Relaxed crystal structures

Cs6HgC48 (P6/mmm), relaxed in r2SCAN:
{"group": "P6/mmm", "cell": {"a": 8.574, "c": 12.104}, "sites": [["Cs", "1a", 0, 0, 0], ["Cs", "2c", "1/3", "2/3", 0], ["Cs", "3g", 0.5, 0, 0.5], ["Hg", "1b", 0, 0, 0.5], ["C", "12n", 0.1664, 0, 0.2481], ["C", "12n", 0.3334, 0, 0.2455], ["C", "24r", 0.4999, 0.1668, 0.2485]]}

Na6HgC48 (P-3m1), relaxed in r2SCAN:
{"group": "P-3m1", "cell": {"a": 8.533, "c": 11.286}, "sites": [["Hg", "1a", 0, 0, 0], ["Na", "6i", 0.1816, 0.8184, 0.1163], ["C", "12j", 0.1668, 0.0001, 0.3386], ["C", "12j", 0.3336, 0.0004, 0.3391], ["C", "12j", 0.5004, 0.1671, 0.3389], ["C", "12j", 0.5002, 0.8336, 0.3393]]}

Cs7AuC58 (P2/m), relaxed in r2SCAN:
{"group": "P2/m", "cell": {"a": 13.762, "b": 6.189, "c": 11.337, "beta": 100.11}, "sites": [["Au", "1b", 0, 0.5, 0], ["Cs", "1h", 0.5, 0.5, 0.5], ["Cs", "2n", 0.3152, 0.5, 0.1257], ["Cs", "2n", 0.0969, 0.5, 0.3312], ["Cs", "2n", 0.7949, 0.5, 0.2292], ["C", "2m", 0.0001, 0, 0.333], ["C", "2m", 0.0344, 0, 0.1258], ["C", "2m", 0.0687, 0, 0.9199], ["C", "2m", 0.1034, 0, 0.713], ["C", "2m", 0.138, 0, 0.5055], ["C", "2m", 0.1724, 0, 0.2983], ["C", "2m", 0.2066, 0, 0.0916], ["C", "2m", 0.2412, 0, 0.8852], ["C", "2m", 0.2759, 0, 0.6782], ["C", "2m", 0.3103, 0, 0.4713], ["C", "2m", 0.345, 0, 0.2643], ["C", "2m", 0.3796, 0, 0.0574], ["C", "2m", 0.4139, 0, 0.8506], ["C", "2m", 0.4483, 0, 0.6439], ["C", "2m", 0.4827, 0, 0.4368], ["C", "2m", 0.5173, 0, 0.2298], ["C", "2m", 0.5517, 0, 0.023], ["C", "2m", 0.5862, 0, 0.8165], ["C", "2m", 0.6207, 0, 0.6095], ["C", "2m", 0.6551, 0, 0.4025], ["C", "2m", 0.6895, 0, 0.1956], ["C", "2m", 0.7245, 0, 0.9888], ["C", "2m", 0.7589, 0, 0.7821], ["C", "2m", 0.793, 0, 0.5749], ["C", "2m", 0.8275, 0, 0.368], ["C", "2m", 0.8624, 0, 0.1608], ["C", "2m", 0.8969, 0, 0.9544], ["C", "2m", 0.9312, 0, 0.7478], ["C", "2m", 0.9656, 0, 0.5403]]}

Cs7AuC58 (P2/m), relaxed in PBEsol:
{"group": "P2/m", "cell": {"a": 13.779, "b": 6.036, "c": 11.35, "beta": 100.12}, "sites": [["Au", "1b", 0, 0.5, 0], ["Cs", "1h", 0.5, 0.5, 0.5], ["Cs", "2n", 0.3078, 0.5, 0.1269], ["Cs", "2n", 0.0954, 0.5, 0.3338], ["Cs", "2n", 0.799, 0.5, 0.2251], ["C", "2m", 0.0001, 0, 0.333], ["C", "2m", 0.0344, 0, 0.1259], ["C", "2m", 0.0688, 0, 0.9199], ["C", "2m", 0.1034, 0, 0.713], ["C", "2m", 0.138, 0, 0.5055], ["C", "2m", 0.1723, 0, 0.2983], ["C", "2m", 0.2066, 0, 0.0916], ["C", "2m", 0.2413, 0, 0.8852], ["C", "2m", 0.2759, 0, 0.6782], ["C", "2m", 0.3103, 0, 0.4713], ["C", "2m", 0.345, 0, 0.2643], ["C", "2m", 0.3796, 0, 0.0574], ["C", "2m", 0.4139, 0, 0.8506], ["C", "2m", 0.4483, 0, 0.6439], ["C", "2m", 0.4827, 0, 0.4368], ["C", "2m", 0.5173, 0, 0.2297], ["C", "2m", 0.5516, 0, 0.023], ["C", "2m", 0.5862, 0, 0.8165], ["C", "2m", 0.6207, 0, 0.6095], ["C", "2m", 0.6551, 0, 0.4024], ["C", "2m", 0.6894, 0, 0.1955], ["C", "2m", 0.7244, 0, 0.9888], ["C", "2m", 0.7589, 0, 0.7821], ["C", "2m", 0.793, 0, 0.5748], ["C", "2m", 0.8275, 0, 0.368], ["C", "2m", 0.8624, 0, 0.1608], ["C", "2m", 0.8969, 0, 0.9543], ["C", "2m", 0.9312, 0, 0.7478], ["C", "2m", 0.9656, 0, 0.5403]]}

K7AuC58 (P2/m), relaxed in r2SCAN:
{"group": "P2/m", "cell": {"a": 13.77, "b": 5.636, "c": 11.334, "beta": 100.17}, "sites": [["Au", "1b", 0, 0.5, 0], ["K", "1h", 0.5, 0.5, 0.5], ["K", "2n", 0.3002, 0.5, 0.1208], ["K", "2n", 0.084, 0.5, 0.3087], ["K", "2n", 0.7899, 0.5, 0.2367], ["C", "2m", 0, 0, 0.3332], ["C", "2m", 0.0343, 0, 0.126], ["C", "2m", 0.0688, 0, 0.9198], ["C", "2m", 0.1034, 0, 0.713], ["C", "2m", 0.138, 0, 0.5056], ["C", "2m", 0.1723, 0, 0.2985], ["C", "2m", 0.2065, 0, 0.0917], ["C", "2m", 0.2413, 0, 0.8851], ["C", "2m", 0.276, 0, 0.678], ["C", "2m", 0.3102, 0, 0.4713], ["C", "2m", 0.3449, 0, 0.2644], ["C", "2m", 0.3796, 0, 0.0574], ["C", "2m", 0.414, 0, 0.8506], ["C", "2m", 0.4482, 0, 0.6439], ["C", "2m", 0.4827, 0, 0.4367], ["C", "2m", 0.5174, 0, 0.2298], ["C", "2m", 0.5515, 0, 0.0231], ["C", "2m", 0.586, 0, 0.8164], ["C", "2m", 0.6208, 0, 0.6094], ["C", "2m", 0.6551, 0, 0.4026], ["C", "2m", 0.6893, 0, 0.1955], ["C", "2m", 0.7243, 0, 0.9888], ["C", "2m", 0.7588, 0, 0.7819], ["C", "2m", 0.793, 0, 0.5747], ["C", "2m", 0.8274, 0, 0.3682], ["C", "2m", 0.8623, 0, 0.1608], ["C", "2m", 0.8968, 0, 0.9543], ["C", "2m", 0.9312, 0, 0.7478], ["C", "2m", 0.9655, 0, 0.5403]]}

Cs6MgC48 (P6/mmm), relaxed in r2SCAN:
{"group": "P6/mmm", "cell": {"a": 8.574, "c": 12.121}, "sites": [["Cs", "1a", 0, 0, 0], ["Cs", "2c", "1/3", "2/3", 0], ["Cs", "3g", 0.5, 0, 0.5], ["Mg", "1b", 0, 0, 0.5], ["C", "12n", 0.1665, 0, 0.2486], ["C", "12n", 0.3334, 0, 0.2453], ["C", "24r", 0.4999, 0.1667, 0.2481]]}

Cs4C29 (P2/m), relaxed in PBEsol:
{"group": "P2/m", "cell": {"a": 13.099, "b": 6.131, "c": 13.098, "beta": 119.92}, "sites": [["Cs", "2n", 0.3394, 0.5, 0.0315], ["Cs", "2n", 0.2134, 0.5, 0.2281], ["Cs", "2n", 0.9418, 0.5, 0.2689], ["Cs", "2n", 0.6452, 0.5, 0.4089], ["C", "2n", 0.0324, 0.5, -0.0234], ["C", "2m", 0.0946, 0, 0.1185], ["C", "2m", 0.0951, 0, 0.6193], ["C", "2m", 0.1664, 0, 0.3331], ["C", "2m", 0.1663, 0, 0.8336], ["C", "2m", 0.2372, 0, 0.0476], ["C", "2m", 0.238, 0, 0.5478], ["C", "2m", 0.309, 0, 0.2617], ["C", "2m", 0.3094, 0, 0.762], ["C", "2m", 0.3808, 0, 0.4761], ["C", "2m", 0.3809, 0, 0.9762], ["C", "2m", 0.4523, 0, 0.1904], ["C", "2m", 0.4524, 0, 0.6906], ["C", "2m", 0.5236, 0, 0.4045], ["C", "2m", 0.524, 0, 0.905], ["C", "2m", 0.5954, 0, 0.1189], ["C", "2m", 0.5952, 0, 0.6189], ["C", "2m", 0.6668, 0, 0.3333], ["C", "2m", 0.6672, 0, 0.8334], ["C", "2m", 0.7386, 0, 0.0476], ["C", "2m", 0.7381, 0, 0.5476], ["C", "2m", 0.8097, 0, 0.262], ["C", "2m", 0.8098, 0, 0.7623], ["C", "2m", 0.8811, 0, 0.4764], ["C", "2m", 0.8816, 0, 0.9763], ["C", "2m", 0.9526, 0, 0.1901], ["C", "2m", 0.9525, 0, 0.6911], ["C", "2m", 0.0237, 0, 0.4048], ["C", "2m", 0.0236, 0, 0.9053]]}

Cs7CdBC57 (Pm), relaxed in r2SCAN:
{"group": "Pm", "cell": {"a": 13.809, "b": 6.104, "c": 11.376, "beta": 100.11}, "sites": [["Cd", "1b", 0, 0.5, 0], ["Cs", "1b", 0.5526, 0.5, 0.4807], ["Cs", "1b", 0.3191, 0.5, 0.1365], ["Cs", "1b", 0.6637, 0.5, 0.867], ["Cs", "1b", 0.1026, 0.5, 0.3651], ["Cs", "1b", 0.8914, 0.5, 0.6368], ["Cs", "1b", 0.7844, 0.5, 0.23], ["Cs", "1b", 0.2157, 0.5, 0.7579], ["B", "1a", 0.4712, 0, 0.4325], ["C", "1a", -0.0109, 0, 0.329], ["C", "1a", 0.0233, 0, 0.122], ["C", "1a", 0.0576, 0, 0.9154], ["C", "1a", 0.0923, 0, 0.7091], ["C", "1a", 0.1262, 0, 0.5019], ["C", "1a", 0.1608, 0, 0.2942], ["C", "1a", 0.195, 0, 0.0868], ["C", "1a", 0.2301, 0, 0.881], ["C", "1a", 0.2648, 0, 0.6741], ["C", "1a", 0.2973, 0, 0.4668], ["C", "1a", 0.3321, 0, 0.259], ["C", "1a", 0.3683, 0, 0.0532], ["C", "1a", 0.4025, 0, 0.8471], ["C", "1a", 0.4372, 0, 0.6417], ["C", "1a", 0.507, 0, 0.2239], ["C", "1a", 0.5407, 0, 0.018], ["C", "1a", 0.5751, 0, 0.8123], ["C", "1a", 0.6103, 0, 0.607], ["C", "1a", 0.6453, 0, 0.397], ["C", "1a", 0.6787, 0, 0.1908], ["C", "1a", 0.7134, 0, 0.9845], ["C", "1a", 0.7483, 0, 0.7785], ["C", "1a", 0.7822, 0, 0.5709], ["C", "1a", 0.8173, 0, 0.3637], ["C", "1a", 0.8514, 0, 0.1568], ["C", "1a", 0.8858, 0, 0.9502], ["C", "1a", 0.9202, 0, 0.7434], ["C", "1a", 0.9544, 0, 0.5366], ["C", "1a", -0.0112, 0, 0.6629], ["C", "1a", 0.9544, 0, 0.8695], ["C", "1a", 0.9201, 0, 0.076], ["C", "1a", 0.8858, 0, 0.2827], ["C", "1a", 0.8509, 0, 0.4905], ["C", "1a", 0.8166, 0, 0.6972], ["C", "1a", 0.7825, 0, 0.9042], ["C", "1a", 0.7478, 0, 0.1102], ["C", "1a", 0.7143, 0, 0.3171], ["C", "1a", 0.6783, 0, 0.5246], ["C", "1a", 0.6448, 0, 0.7328], ["C", "1a", 0.6094, 0, 0.9383], ["C", "1a", 0.5754, 0, 0.1438], ["C", "1a", 0.5432, 0, 0.3489], ["C", "1a", 0.5071, 0, 0.564], ["C", "1a", 0.4712, 0, 0.7677], ["C", "1a", 0.437, 0, 0.9735], ["C", "1a", 0.4026, 0, 0.1798], ["C", "1a", 0.3637, 0, 0.3847], ["C", "1a", 0.3336, 0, 0.5936], ["C", "1a", 0.2993, 0, 0.8006], ["C", "1a", 0.2645, 0, 0.0072], ["C", "1a", 0.2288, 0, 0.2127], ["C", "1a", 0.1943, 0, 0.4214], ["C", "1a", 0.1613, 0, 0.6282], ["C", "1a", 0.1267, 0, 0.835], ["C", "1a", 0.0918, 0, 0.0411], ["C", "1a", 0.0574, 0, 0.2482], ["C", "1a", 0.0227, 0, 0.4558]]}

Cs6CdC48 (Cmmm), relaxed in PBEsol:
{"group": "Cmmm", "cell": {"a": 14.87, "b": 17.176, "c": 5.932}, "sites": [["Cd", "2d", 0, 0, 0.5], ["Cs", "4j", 0, 0.2472, 0.5], ["Cs", "8q", 0.2472, 0.1191, 0.5], ["C", "4i", 0, 0.0831, 0], ["C", "4i", 0, 0.1666, 0], ["C", "4i", 0, 0.3334, 0], ["C", "4i", 0, 0.417, 0], ["C", "8p", 0.1666, 0.0832, 0], ["C", "8p", 0.1666, 0.1665, 0], ["C", "8p", 0.3335, 0.0832, 0], ["C", "8p", 0.3334, 0.1665, 0], ["C", "8p", 0.0833, 0.0417, 0], ["C", "8p", 0.25, 0.0416, 0], ["C", "8p", 0.4169, 0.0416, 0], ["C", "8p", 0.0833, 0.2081, 0], ["C", "8p", 0.25, 0.2083, 0], ["C", "8p", 0.4167, 0.2081, 0]]}

Cs6CdC48 (P2/m), relaxed in PBEsol:
{"group": "P2/m", "cell": {"a": 10.796, "b": 6.054, "c": 13.107, "beta": 115.66}, "sites": [["Cd", "1b", 0, 0.5, 0], ["Cs", "2n", 0.4464, 0.5, 0.2501], ["Cs", "2n", 0.162, 0.5, 0.4172], ["Cs", "2n", 0.246, 0.5, 0.8677], ["C", "2m", 0.1384, 0, 0.0138], ["C", "2m", 0.1387, 0, 0.5138], ["C", "2m", 0.2218, 0, 0.222], ["C", "2m", 0.2221, 0, 0.7222], ["C", "2m", 0.3054, 0, 0.4305], ["C", "2m", 0.3053, 0, 0.9305], ["C", "2m", 0.389, 0, 0.6389], ["C", "2m", 0.3884, 0, 0.1388], ["C", "2m", 0.4722, 0, 0.8472], ["C", "2m", 0.4719, 0, 0.3472], ["C", "2m", 0.5554, 0, 0.0555], ["C", "2m", 0.5556, 0, 0.5556], ["C", "2m", 0.6387, 0, 0.2638], ["C", "2m", 0.6392, 0, 0.764], ["C", "2m", 0.7221, 0, 0.4722], ["C", "2m", 0.7223, 0, 0.9722], ["C", "2m", 0.8057, 0, 0.6806], ["C", "2m", 0.8054, 0, 0.1805], ["C", "2m", 0.8891, 0, 0.8891], ["C", "2m", 0.8888, 0, 0.3888], ["C", "2m", 0.9722, 0, 0.097], ["C", "2m", 0.972, 0, 0.597], ["C", "2m", 0.0554, 0, 0.3054], ["C", "2m", 0.0555, 0, 0.8055]]}

Na7CdBC57 (P1), relaxed in PBEsol:
{"group": "P1", "cell": {"a": 13.833, "b": 11.384, "c": 8.122, "alpha": 72.78, "beta": 46.67, "gamma": 100.15}, "sites": [["Cd", "1a", 0.776, 0.845, 0.5], ["Na", "1a", 0.0116, 0.9655, 0.4744], ["Na", "1a", 0.3342, 0.6666, 0.52], ["Na", "1a", 0.7705, 0.1606, 0.4959], ["Na", "1a", 0.5586, 0.4399, 0.5064], ["Na", "1a", 0.459, 0.0448, 0.4877], ["Na", "1a", 0.8699, 0.5864, 0.5056], ["Na", "1a", 0.2382, 0.2917, 0.4822], ["B", "1a", 0.3656, 0.3998, -0.0029], ["C", "1a", 0.0919, 0.3898, -0.0104], ["C", "1a", 0.1426, 0.1925, -0.0467], ["C", "1a", 0.032, 0.8085, -0.0284], ["C", "1a", 0.1975, 0.7696, -0.0119], ["C", "1a", 0.2242, 0.5572, 0.0062], ["C", "1a", 0.266, 0.357, -0.0206], ["C", "1a", 0.1794, -0.0125, -0.0492], ["C", "1a", 0.3387, 0.9444, -0.019], ["C", "1a", 0.3539, 0.7263, 0.0225], ["C", "1a", 0.3889, 0.5225, 0.0252], ["C", "1a", 0.3127, 0.1571, -0.0375], ["C", "1a", 0.4759, 0.1141, -0.0162], ["C", "1a", 0.4934, 0.8976, 0.0201], ["C", "1a", 0.512, 0.681, 0.0579], ["C", "1a", 0.6057, 0.2814, 0.004], ["C", "1a", 0.64, 0.075, 0.0025], ["C", "1a", 0.6655, 0.8627, 0.0231], ["C", "1a", 0.5569, 0.4802, 0.0324], ["C", "1a", 0.734, 0.4487, 0.0229], ["C", "1a", 0.7778, 0.2473, 0.003], ["C", "1a", 0.8212, 1.0471, -0.0187], ["C", "1a", 0.6939, 0.6518, 0.0355], ["C", "1a", 0.8774, 0.6249, 0.0102], ["C", "1a", 0.9109, 0.4177, 0.0108], ["C", "1a", 0.9609, 0.2212, -0.0242], ["C", "1a", 1.0103, 1.0238, -0.0583], ["C", "1a", 0.8537, 0.8389, -0.0142], ["C", "1a", 1.052, 0.5924, 0.0042], ["C", "1a", -0.0134, 0.6754, -0.0034], ["C", "1a", 0.9683, 0.8925, -0.0408], ["C", "1a", 0.9322, 0.0987, -0.0373], ["C", "1a", 0.8824, 0.2948, -0.001], ["C", "1a", 0.8391, 0.4958, 0.0191], ["C", "1a", 0.8088, 0.7057, 0.0097], ["C", "1a", 0.7812, 0.9175, -0.0061], ["C", "1a", 0.7465, 0.1234, -0.0044], ["C", "1a", 0.7053, 0.3253, 0.0118], ["C", "1a", 0.6596, 0.5255, 0.0354], ["C", "1a", 0.6197, 0.7292, 0.0489], ["C", "1a", 0.5984, 0.9444, 0.0177], ["C", "1a", 0.5739, 0.1579, -0.0047], ["C", "1a", 0.5345, 0.3603, 0.0092], ["C", "1a", 0.4838, 0.5593, 0.0435], ["C", "1a", 0.4509, 0.7663, 0.0374], ["C", "1a", 0.4368, 0.9856, -0.0069], ["C", "1a", 0.4108, 0.1968, -0.0237], ["C", "1a", 0.4401, 0.3173, -0.0082], ["C", "1a", 0.3206, 0.601, 0.0211], ["C", "1a", 0.297, 0.8134, -0.0028], ["C", "1a", 0.2789, 0.0305, -0.0399], ["C", "1a", 0.2416, 0.2361, -0.0373], ["C", "1a", 0.1946, 0.4354, -0.009], ["C", "1a", 0.1568, 0.6391, 0.002], ["C", "1a", 0.1377, 0.8563, -0.0336], ["C", "1a", 0.1152, 0.071, -0.0613], ["C", "1a", 0.0669, 0.269, -0.0295], ["C", "1a", 0.0162, 0.4654, 0.0059]]}

Na7CdBC57 (P1), relaxed in r2SCAN:
{"group": "P1", "cell": {"a": 13.82, "b": 11.371, "c": 8.113, "alpha": 72.88, "beta": 46.52, "gamma": 100.15}, "sites": [["Cd", "1a", 0.776, 0.845, 0.5], ["Na", "1a", 0.0183, 0.9719, 0.4711], ["Na", "1a", 0.3484, 0.6775, 0.522], ["Na", "1a", 0.7833, 0.1747, 0.4949], ["Na", "1a", 0.5729, 0.4497, 0.5039], ["Na", "1a", 0.4737, 0.0548, 0.4856], ["Na", "1a", 0.8833, 0.5919, 0.5054], ["Na", "1a", 0.2538, 0.3014, 0.4819], ["B", "1a", 0.3784, 0.4095, -0.0012], ["C", "1a", 0.105, 0.3996, -0.0093], ["C", "1a", 0.1569, 0.203, -0.0481], ["C", "1a", 0.049, 0.8209, -0.0361], ["C", "1a", 0.2107, 0.7795, -0.0112], ["C", "1a", 0.236, 0.5662, 0.0101], ["C", "1a", 0.2789, 0.3667, -0.0188], ["C", "1a", 0.1943, -0.0016, -0.0519], ["C", "1a", 0.3517, 0.9542, -0.0178], ["C", "1a", 0.3649, 0.7348, 0.0281], ["C", "1a", 0.4002, 0.5311, 0.0302], ["C", "1a", 0.3267, 0.1676, -0.0385], ["C", "1a", 0.4897, 0.1245, -0.0169], ["C", "1a", 0.5058, 0.9071, 0.0226], ["C", "1a", 0.5225, 0.6892, 0.0647], ["C", "1a", 0.6201, 0.2923, 0.0021], ["C", "1a", 0.6551, 0.0862, -0.001], ["C", "1a", 0.68, 0.8734, 0.021], ["C", "1a", 0.569, 0.4895, 0.0354], ["C", "1a", 0.7484, 0.4595, 0.0209], ["C", "1a", 0.7931, 0.2587, -0.001], ["C", "1a", 0.8378, 0.0593, -0.0256], ["C", "1a", 0.7083, 0.6628, 0.0334], ["C", "1a", 0.8932, 0.6367, 0.0051], ["C", "1a", 0.9252, 0.4284, 0.009], ["C", "1a", 0.9762, 0.2324, -0.0281], ["C", "1a", 0.0279, 0.0365, -0.0671], ["C", "1a", 0.8709, 0.8515, -0.0225], ["C", "1a", 0.0655, 0.6026, 0.0042], ["C", "1a", 0.0019, 0.6869, -0.0075], ["C", "1a", 0.9868, 0.9059, -0.052], ["C", "1a", 0.9491, 0.111, -0.0447], ["C", "1a", 0.8972, 0.3057, -0.0038], ["C", "1a", 0.8541, 0.507, 0.0159], ["C", "1a", 0.8249, 0.7177, 0.0038], ["C", "1a", 0.7977, 0.9296, -0.0127], ["C", "1a", 0.7624, 0.1352, -0.0097], ["C", "1a", 0.7198, 0.3361, 0.0097], ["C", "1a", 0.6733, 0.5359, 0.0352], ["C", "1a", 0.6329, 0.7393, 0.0496], ["C", "1a", 0.6121, 0.9548, 0.0172], ["C", "1a", 0.5884, 0.1688, -0.0069], ["C", "1a", 0.548, 0.3705, 0.009], ["C", "1a", 0.4945, 0.5677, 0.0498], ["C", "1a", 0.4617, 0.7747, 0.0436], ["C", "1a", 0.4501, 0.9956, -0.0064], ["C", "1a", 0.4246, 0.2073, -0.0245], ["C", "1a", 0.4538, 0.3278, -0.0087], ["C", "1a", 0.3317, 0.6095, 0.0266], ["C", "1a", 0.3092, 0.8226, 0.0001], ["C", "1a", 0.2928, 0.0408, -0.0406], ["C", "1a", 0.2553, 0.2463, -0.0374], ["C", "1a", 0.2068, 0.4446, -0.0061], ["C", "1a", 0.1696, 0.6489, 0.0034], ["C", "1a", 0.1527, 0.8674, -0.037], ["C", "1a", 0.1307, 0.0824, -0.0656], ["C", "1a", 0.081, 0.2794, -0.0306], ["C", "1a", 0.0296, 0.4755, 0.006]]}
